Relaxed surfaces of AgHg2InS4 (Cm)

Miller indices refer to the conventional cell with roughly a = 15.4 Å, b = 4.2 Å, c = 7.3 Å, beta = 117.4°. A slab's termination, or an adsorbate's site, needn't be the most stable one. Unless it was free, the lattice is the bulk crystal's, which may come from another functional.

A (20-1) slab (6 Ag, 12 Hg, 6 In and 24 S atoms), relaxed in r2SCAN+rVV10 with the first 26 atoms held:
48
Lattice="7.9277 0 0 -2.1086 7.9006 0 0 0 33.0617" pbc="T T F"
S 3.329 3.004 11.839
S 2.275 6.955 11.839
Hg 3.94 1.052 13.421
Hg 2.886 5.002 13.421
Ag 0.016 0.004 13.845
Ag -1.038 3.955 13.845
S 6.15 1.641 14.421
S 5.096 5.592 14.421
S 2.144 0.572 15.042
S 1.089 4.522 15.042
Hg 1.943 2.634 16.403
Hg 0.888 6.585 16.403
In 5.868 1.566 16.814
In 4.814 5.517 16.814
S 4.146 3.222 17.582
S 3.091 7.173 17.582
S 0.005 2.117 18.06
S -1.05 6.067 18.06
Hg 0.615 0.164 19.641
Hg -0.439 4.114 19.641
Ag 3.565 3.067 20.066
Ag 2.51 7.017 20.066
S 2.826 0.754 20.641
S 1.771 4.704 20.641
S 5.692 3.635 21.263
S 4.638 7.585 21.263
Ag 1.41 4.544 8.041
S 1.372 2.194 8.125
Hg 6.246 6.093 8.075
Ag 3.664 1.649 8.174
S 0.576 6.765 8.231
S 6.007 1.64 8.442
S 4.089 5.351 8.562
Hg 3.765 7.605 9.9
Hg 5.132 3.409 10.033
In 1.211 2.382 10.554
In 0.147 6.436 10.726
S 0.434 0.105 11.334
S -0.534 4.097 11.318
Hg 6.704 1.818 22.631
Hg 5.735 5.735 22.623
In 2.551 0.745 23.07
In 1.542 4.566 23.072
S -0.104 6.316 23.933
S 0.839 2.333 23.984
S 3.697 4.928 24.34
S 4.585 1.503 24.361
Hg 3.164 7.185 24.521

A (010) slab (6 Ag, 12 Hg, 6 In and 24 S atoms), relaxed in r2SCAN+rVV10:
48
Lattice="7.1089 0 0 0.3064 13.4049 0 0 0 24.6214" pbc="T T F"
S 0.393 10.642 6.719
S 4.588 7.725 6.848
S 4.582 0.565 7.087
S 7.183 4.364 7.056
Hg 5.412 2.761 7.434
Hg 5.294 10.085 7.577
Ag 7.155 12.92 7.621
In 6.406 6.546 7.829
S 3.799 4.212 9.038
Ag 3.644 6.748 8.981
Hg 1.208 10.193 8.986
S 1.118 0.905 9.14
Hg 1.446 3.431 9.083
In 3.416 0.053 9.183
S 1.11 7.431 9.282
S 3.706 10.938 9.294
Ag 7.063 0.108 11.212
S 4.611 0.847 11.249
S 7.179 4.191 11.24
S 4.76 7.434 11.208
S 7.338 10.955 11.177
Hg 4.599 3.56 11.285
In 7.105 6.678 11.406
Hg 5.068 9.907 11.378
Hg 1.361 3.205 13.244
In 3.704 13.38 13.215
Hg 1.198 10.262 13.337
S 1.053 0.732 13.414
S 3.631 4.253 13.444
Ag 3.662 6.81 13.409
S 1.21 7.549 13.372
S 3.777 10.893 13.381
S 4.511 0.728 15.34
S 7.107 4.235 15.327
In 7.124 6.755 15.438
S 4.826 7.607 15.481
Hg 5.153 10.134 15.539
Ag 7.045 0.045 15.641
Hg 4.609 3.491 15.635
S 0.398 10.914 15.583
In 3.005 13.248 16.792
Hg 1.587 3.383 17.045
Ag 3.447 6.217 17
Hg 2.011 9.464 17.187
S 1.181 7.267 17.534
S 3.782 11.066 17.566
S 0.88 1.023 17.773
S 3.794 3.94 17.902

A (31-3) slab (6 Ag, 12 Hg, 6 In and 24 S atoms), relaxed in r2SCAN+rVV10 with the first 16 atoms held:
48
Lattice="9.7007 0 0 0.5463 9.7971 0 0 0 24.8985" pbc="T T F"
In 0.091 0.035 11.3
S 8.065 1.801 11.397
S 4.084 2.6 11.397
Hg 1.139 5.774 11.371
S 9.092 7.654 11.36
Hg 5.721 0.72 11.549
Ag 5.176 4.843 11.455
S 3.451 6.661 11.488
In 2.676 2.45 13.349
S 1.43 0.272 13.409
S 0.949 4.216 13.446
S 6.669 5.015 13.447
Hg 3.724 8.189 13.421
Ag 7.761 7.258 13.505
S 6.036 9.076 13.538
Hg 8.305 3.135 13.599
S 8.539 2.241 6.962
S 8.728 7.332 7.125
Hg 6.221 2.319 7.264
Ag 9.13 9.686 7.313
S 3.93 2.708 7.445
S 3.674 6.832 7.416
Hg 1.301 6.815 7.507
In 4.175 4.801 8.686
S 1.32 4.497 9.223
S 1.758 9.789 9.155
Hg 8.954 3.017 9.309
In 7.586 7.306 9.343
S 6.146 9.308 9.264
S 6.66 5.011 9.38
Ag 2.384 2.106 9.547
Hg 3.839 8.41 9.63
In 5.079 4.804 15.303
Hg 5.826 1.015 15.363
S 9.474 7.465 15.367
S 3.869 2.631 15.549
S 8.203 1.709 15.641
S 3.602 6.748 15.565
Hg 1.406 5.487 15.834
Ag 0.945 9.746 15.78
In 7.414 7.255 16.551
Hg 8.507 3.733 17.13
S 6.45 5.158 17.401
S 6.493 9.239 17.59
Ag 1.458 1.92 17.722
Hg 4.137 9.058 17.678
S 1.035 4.255 17.943
S 1.88 9.37 18.055

A (11-1) slab (3 Ag, 6 Hg, 3 In and 12 S atoms), relaxed in r2SCAN+rVV10 with the first 8 atoms held:
24
Lattice="7.7891 0 0 -3.6119 7.0571 0 0 0 22.7435" pbc="T T F"
S 3.812 4.99 10.744
S 1.868 1.328 10.766
Hg -1.801 3.629 10.751
Hg 0.294 6.945 10.853
In 0.114 0.114 11.891
S 5.752 1.331 11.947
Ag 2.154 3.489 11.98
S 0.005 4.78 12
S 2.817 3.471 7.021
S -2.952 6.886 7.056
Hg -1.402 5.208 7.664
Hg 4.518 1.965 7.825
In 3.19 5.532 8.307
S 0.947 6.607 8.331
Ag 1.38 1.903 8.358
S -0.963 2.989 8.413
S -2.778 6.808 14.247
S 3.244 3.385 14.313
Hg -0.266 5.565 14.335
Hg 5.308 1.736 14.663
In 1.228 2.152 14.689
Ag 2.806 5.717 15.053
S -0.706 3.238 15.582
S 0.878 6.899 15.998

A (20-1) slab (8 Ag, 16 Hg, 8 In and 32 S atoms), relaxed in r2SCAN+rVV10 with the first 20 atoms held:
64
Lattice="7.9277 0 0 -2.1086 7.9006 0 0 0 39.2822" pbc="T T F"
Hg 1.943 2.634 16.403
Hg 0.888 6.585 16.403
In 5.868 1.566 16.814
In 4.814 5.517 16.814
S 4.146 3.222 17.582
S 3.091 7.173 17.582
S 0.005 2.117 18.06
S -1.05 6.067 18.06
Hg 0.615 0.164 19.641
Hg -0.439 4.114 19.641
Ag 3.565 3.067 20.066
Ag 2.51 7.017 20.066
S 2.826 0.754 20.641
S 1.771 4.704 20.641
S 5.692 3.635 21.263
S 4.638 7.585 21.263
Hg 6.546 1.747 22.624
Hg 5.491 5.697 22.624
In 2.544 0.679 23.035
In 1.489 4.629 23.035
S 1.397 2.305 7.976
Ag 1.417 4.66 7.98
Ag 3.68 1.671 8.094
Hg 6.21 6.388 8.102
S 0.594 6.878 8.269
S 6.035 1.604 8.441
S 4.057 5.564 8.479
Hg 5.111 3.627 9.72
Hg 3.538 7.831 10.098
In 1.134 2.383 10.403
In 0.215 6.454 10.756
S -0.582 4.112 11.183
S 0.455 0.116 11.256
S 3.312 2.922 11.606
S 2.32 6.877 11.962
Hg 3.087 4.66 13.44
Hg 3.878 1.131 13.453
Ag 7.841 0.056 13.713
Ag -0.955 3.981 13.679
S 6.12 1.72 14.397
S 5.173 5.605 14.408
S 2.044 0.548 15
S 1.123 4.526 14.963
S 0.818 2.334 23.841
S -0.238 6.284 23.863
S 4.613 1.22 24.305
S 3.551 5.203 24.295
Hg 4.181 3.246 25.909
Hg 3.041 7.163 25.953
Ag 0.148 2.129 26.309
Ag -0.76 6.143 26.393
S 5.302 7.726 26.934
S 6.376 3.83 26.954
S 2.295 2.785 27.456
S 1.315 6.684 27.666
Hg 3.312 1.019 28.873
Hg 2.428 4.775 28.964
In 6.145 3.675 29.385
In 5.004 7.758 29.357
S 4.496 5.421 30.249
S 5.393 1.448 30.254
S 1.221 0.633 30.633
S 0.363 4.057 30.662
Hg -0.175 6.322 30.794

A (11-1) slab (5 Ag, 10 Hg, 5 In and 20 S atoms), relaxed in r2SCAN+rVV10 with the first 16 atoms held:
40
Lattice="7.7891 0 0 -3.6119 7.0571 0 0 0 29.8315" pbc="T T F"
In 0.114 0.114 11.891
S 5.752 1.331 11.947
Ag 2.154 3.489 11.98
S 0.005 4.78 12
S 2.941 3.061 14.31
Hg -0.728 5.363 14.295
S -2.904 6.724 14.288
Hg 4.978 1.621 14.397
In 1.187 1.847 15.435
S -0.964 3.065 15.491
Ag 3.227 5.222 15.524
S 1.079 6.513 15.544
Hg 3.957 0.039 17.839
S 1.781 1.4 17.832
Hg 6.052 3.355 17.941
S 4.014 4.795 17.854
S 2.74 3.485 6.977
S -2.994 6.856 6.974
Hg -1.463 5.165 7.606
Hg 4.37 1.914 7.785
Ag 1.289 1.88 8.273
S -1.063 2.931 8.336
In 3.141 5.545 8.264
S 0.88 6.582 8.339
S 1.817 1.374 10.69
Hg -1.765 3.609 10.684
S 3.81 5.015 10.681
Hg 0.24 6.972 10.877
In 2.142 3.632 18.923
S 5.914 1.105 19.028
S 0.026 4.848 19.179
Ag -3.272 6.802 19.289
Hg 5.554 2.048 21.226
S 2.954 3.174 21.269
S -2.362 6.767 21.622
In 3.371 5.55 21.805
Ag 0.787 2.11 22.154
Hg -0.233 5.117 22.291
S 1.488 6.743 22.692
S -1.26 3.123 23.149

A (010) slab (9 Ag, 18 Hg, 9 In and 36 S atoms), relaxed in r2SCAN+rVV10 with the first 24 atoms held:
72
Lattice="7.1089 0 0 0.3064 13.4049 0 0 0 30.7543" pbc="T T F"
S 1.112 0.864 13.333
Hg 1.344 3.35 13.333
S 3.662 4.192 13.333
Ag 3.681 6.698 13.333
S 1.217 7.374 13.333
Hg 1.289 9.94 13.333
S 3.709 10.893 13.333
In 3.654 13.365 13.333
S 4.618 0.672 15.377
Hg 4.69 3.238 15.377
S 7.111 4.191 15.377
In 7.055 6.663 15.377
S 4.819 7.566 15.377
Hg 5.051 10.052 15.377
S 0.261 10.894 15.377
Ag 7.389 13.401 15.377
S 1.112 0.864 17.421
Hg 1.344 3.35 17.421
S 3.662 4.192 17.421
Ag 3.681 6.698 17.421
S 1.217 7.374 17.421
Hg 1.289 9.94 17.421
S 3.709 10.893 17.421
In 3.654 13.365 17.421
S 0.381 10.604 6.715
S 4.544 7.676 6.812
S 7.174 4.339 7.035
S 4.584 0.538 7.108
Hg 5.396 2.747 7.419
Hg 5.259 10.028 7.515
Ag 7.151 12.892 7.604
In 6.382 6.518 7.786
S 3.768 4.203 8.991
Ag 3.608 6.74 8.976
Hg 1.083 10.263 9.026
S 1.128 0.88 9.111
Hg 1.416 3.413 9.098
In 3.424 0.019 9.208
S 3.675 10.907 9.24
S 1.063 7.427 9.252
Ag 0.004 0.092 11.202
Hg 4.58 3.367 11.173
S 7.135 4.152 11.23
S 4.724 7.487 11.174
S 4.627 0.732 11.308
In 7.027 6.629 11.327
Hg 5.068 9.978 11.291
S 0.262 10.94 11.259
S 4.627 0.732 19.446
In 7.027 6.629 19.428
S 7.135 4.152 19.524
Hg 5.068 9.978 19.464
S 0.262 10.94 19.495
Ag 0.004 0.092 19.552
Hg 4.58 3.367 19.582
S 4.724 7.487 19.58
In 3.424 0.019 21.546
S 1.063 7.427 21.502
S 3.675 10.907 21.514
S 1.128 0.88 21.643
Hg 1.416 3.413 21.657
Hg 1.083 10.263 21.728
S 3.768 4.203 21.764
Ag 3.608 6.74 21.778
In 6.382 6.518 22.968
Hg 5.259 10.028 23.239
Ag 7.151 12.892 23.151
Hg 5.396 2.747 23.335
S 4.584 0.538 23.646
S 7.174 4.339 23.72
S 4.544 7.676 23.943
S 0.381 10.604 24.039
